Relaxed surfaces of Hg2AlInGa2S8 (P2)

Miller indices refer to the conventional cell with roughly a = 5.5 Å, b = 10.5 Å, c = 5.5 Å, beta = 90.0°. A slab's termination, or an adsorbate's site, needn't be the most stable one. Unless it was free, the lattice is the bulk crystal's, which may come from another functional.

A (001) slab (4 Al, 8 Ga, 8 Hg, 4 In and 32 S atoms), relaxed in r2SCAN+rVV10 with the first 22 atoms held:
56
Lattice="5.464 0 0 0 20.956 0 0 0 25.2617" pbc="T T F"
S 4.108 3.982 11.045
S 4.108 14.46 11.045
S 1.224 6.815 11.191
S 1.224 17.293 11.191
S 1.589 1.389 11.293
S 1.589 11.867 11.293
S 4.004 9.075 11.411
S 4.004 19.553 11.411
In 0.001 2.695 12.631
Hg 2.733 5.395 12.631
Al 2.733 10.473 12.631
In 0.001 13.173 12.631
Hg 2.733 15.873 12.631
Al 2.733 20.951 12.631
S 1.463 9.075 13.851
S 1.463 19.553 13.851
S 3.878 1.389 13.969
S 3.878 11.867 13.969
S 4.243 6.815 14.071
S 4.243 17.293 14.071
S 1.359 3.982 14.217
S 1.359 14.46 14.217
S 3.932 12.239 8.096
Hg 2.848 15.368 8.234
S 1.636 19.313 8.191
S 3.675 0.933 8.27
S 1.112 4.435 8.346
S 0.943 14.034 8.448
S 3.928 6.89 8.523
S 1.518 9.682 8.501
S 4.373 17.135 8.526
In 4.917 2.824 8.556
Al 2.015 11.891 9.033
Hg 4.758 10.388 9.465
Hg 0.065 20.66 9.466
Ga 5.339 5.687 9.778
Ga 2.587 8.064 9.863
Ga 0.112 15.769 9.932
Ga 2.747 18.475 9.861
Ga 5.355 5.291 15.329
Ga 2.72 7.997 15.4
Ga 2.88 18.542 15.399
Ga 0.128 16.165 15.483
Hg 5.402 10.182 15.796
Hg 0.709 20.866 15.796
Al 3.451 1.413 16.228
S 1.094 6.657 16.735
In 0.55 13.302 16.706
S 1.539 17.368 16.739
S 4.523 3.556 16.813
S 3.949 20.16 16.76
S 4.354 14.913 16.916
Hg 2.619 4.89 17.028
S 1.792 11.411 16.992
S 3.831 8.835 17.07
S 1.535 1.761 17.166

A (100) slab (2 Al, 4 Ga, 4 Hg, 2 In and 16 S atoms), relaxed in r2SCAN+rVV10 with the first 10 atoms held:
28
Lattice="5.4608 0 0 0 10.478 0 0 0 25.6322" pbc="T T F"
Hg 0 0.007 11.41
Ga 0 5.077 11.41
In 2.73 7.783 11.41
S 1.291 3.663 12.634
S 4.317 6.496 12.767
S 3.951 1.403 12.872
S 1.393 9.089 12.998
Al 2.732 0.005 14.142
Ga 0.001 2.542 14.142
Hg 2.732 5.083 14.142
S 0.969 4.087 6.981
S 4.069 1.28 7.185
Ga 0.012 2.62 8.308
Hg 2.574 4.468 8.666
Al 3.104 0.388 8.879
S 4.055 9.067 9.734
S 1.394 1.387 9.794
S 4.272 3.6 10.126
S 1.199 6.443 10.054
S 1.446 1.351 15.417
S 3.918 8.991 15.352
S 1.274 6.583 15.595
S 4.2 3.644 15.724
Ga 5.142 5.466 16.601
Hg 0.135 9.858 16.844
In 2.688 7.838 17.316
S 4.222 6.275 18.385
S 1.618 9.51 18.651

A (100) slab (2 Al, 4 Ga, 4 Hg, 2 In and 16 S atoms), relaxed in r2SCAN+rVV10 with the first 14 atoms held:
28
Lattice="5.4608 0 0 0 10.478 0 0 0 26.6249" pbc="T T F"
S 4.071 9.089 11.046
S 1.512 1.403 11.173
S 1.147 6.496 11.277
S 4.172 3.663 11.41
Hg 0.003 0.007 12.634
Ga 0.003 5.077 12.634
In 2.733 7.783 12.634
S 1.294 3.663 13.858
S 4.32 6.496 13.991
S 3.954 1.403 14.095
S 1.396 9.089 14.222
Al 2.735 0.005 15.366
Ga 0.004 2.542 15.366
Hg 2.735 5.083 15.366
Hg 0.071 10.244 8.169
S 0.982 3.87 8.265
S 1.932 8.92 8.402
S 3.899 1.422 8.568
Ga 0.03 2.625 9.821
Hg 2.489 4.633 9.943
Al 2.692 10.429 9.873
S 1.406 1.334 16.611
S 1.121 6.643 16.664
S 4.148 9.517 16.826
S 4.17 3.645 16.962
Ga 5.158 5.413 17.836
In 2.968 7.785 17.838
S 4.055 6.358 19.476

A (010) slab (2 Al, 4 Ga, 4 Hg, 2 In and 16 S atoms), relaxed in r2SCAN+rVV10 with the first 10 atoms held:
28
Lattice="7.727 0 0 -0.0045 7.7231 0 0 0 24.818" pbc="T T F"
S 7.576 1.768 11.124
S 4.012 2.093 11.124
S 3.711 5.63 11.124
S 0.146 5.955 11.124
In 1.931 1.931 12.411
In 5.792 5.792 12.411
S 5.619 0.138 13.717
S 5.969 3.724 13.717
S 1.753 3.999 13.717
S 2.103 7.586 13.717
S 5.392 3.933 7.993
S 6.192 7.652 7.993
S 2.007 3.907 8.435
S 1.849 7.678 8.435
Hg 4.27 0.474 9.227
Hg 7.318 3.388 9.227
Ga 1.928 5.792 9.557
Ga 7.602 0.081 9.655
Ga 3.986 3.781 9.655
Al 0.064 3.954 15.161
Al 3.793 7.631 15.161
Ga 5.794 1.931 15.263
Hg 3.371 4.319 15.59
Hg 0.485 7.266 15.59
S 3.897 1.855 16.355
S 7.691 2.007 16.355
S 7.658 5.347 16.82
S 3.926 6.238 16.82

A (100) slab (3 Al, 6 Ga, 6 Hg, 3 In and 24 S atoms), relaxed in r2SCAN+rVV10 with the first 18 atoms held:
42
Lattice="5.4608 0 0 0 10.478 0 0 0 31.0962" pbc="T T F"
S 1.291 3.663 12.634
S 4.317 6.496 12.767
S 3.951 1.403 12.872
S 1.393 9.089 12.998
Al 2.732 0.005 14.142
Ga 0.001 2.542 14.142
Hg 2.732 5.083 14.142
S 4.071 9.089 15.287
S 1.512 1.403 15.413
S 1.147 6.496 15.518
S 4.172 3.663 15.651
Hg 0.003 0.007 16.874
Ga 0.003 5.077 16.874
In 2.733 7.783 16.874
S 1.294 3.663 18.098
S 4.32 6.496 18.231
S 3.954 1.403 18.336
S 1.396 9.089 18.462
S 0.97 4.078 6.963
S 4.078 1.274 7.183
Ga 0.018 2.617 8.306
Hg 2.607 4.428 8.617
Al 3.108 0.383 8.876
S 4.05 9.068 9.748
S 1.401 1.392 9.789
S 1.191 6.45 9.982
S 4.284 3.611 10.116
Ga 0.025 5.118 11.369
In 2.699 7.738 11.378
Hg 0.032 10.475 11.413
Ga 0.034 2.497 19.626
Hg 2.726 5.043 19.608
Al 2.7 0.046 19.65
S 3.911 9.01 20.824
S 1.447 1.362 20.949
S 1.282 6.58 21.049
S 4.218 3.642 21.183
Ga 5.151 5.465 22.06
Hg 0.105 9.809 22.361
In 2.688 7.827 22.773
S 4.231 6.275 23.844
S 1.631 9.497 24.128
